Relaxed crystal structures

FePdF4 (P-3), relaxed in r2SCAN+U:
{"group": "P-3", "cell": {"a": 5.318, "c": 10.629}, "sites": [["Fe", "1a", 0, 0, 0], ["Fe", "2d", "2/3", "1/3", 0.2058], ["Pd", "3f", 0.5, 0, 0.5], ["F", "6g", 0.9116, 0.668, 0.1041], ["F", "6g", 0.4242, 0.0115, 0.3171]]}

FePdF4 (C2/m), relaxed in r2SCAN+U:
{"group": "C2/m", "cell": {"a": 5.633, "b": 5.295, "c": 6.953, "beta": 122.67}, "sites": [["Fe", "2a", 0, 0, 0], ["Pd", "2c", 0, 0, 0.5], ["F", "4e", 0.25, 0.25, 0], ["F", "4i", 0.2121, 0, 0.3281]]}

FePdF4 (P-3), relaxed in r2SCAN+U:
{"group": "P-3", "cell": {"a": 4.871, "c": 21.74}, "sites": [["Fe", "1a", 0, 0, 0], ["Fe", "1b", 0, 0, 0.5], ["Fe", "2d", "1/3", "2/3", 0.1058], ["Fe", "2d", "1/3", "2/3", 0.789], ["Pd", "6g", 0.0035, 0.3332, 0.6442], ["F", "6g", 0.0003, 0.6371, 0.8415], ["F", "6g", 0.0036, 0.6813, 0.4468], ["F", "6g", 0.0139, 0.3471, 0.7353], ["F", "6g", 0.0319, 0.6984, 0.0529]]}
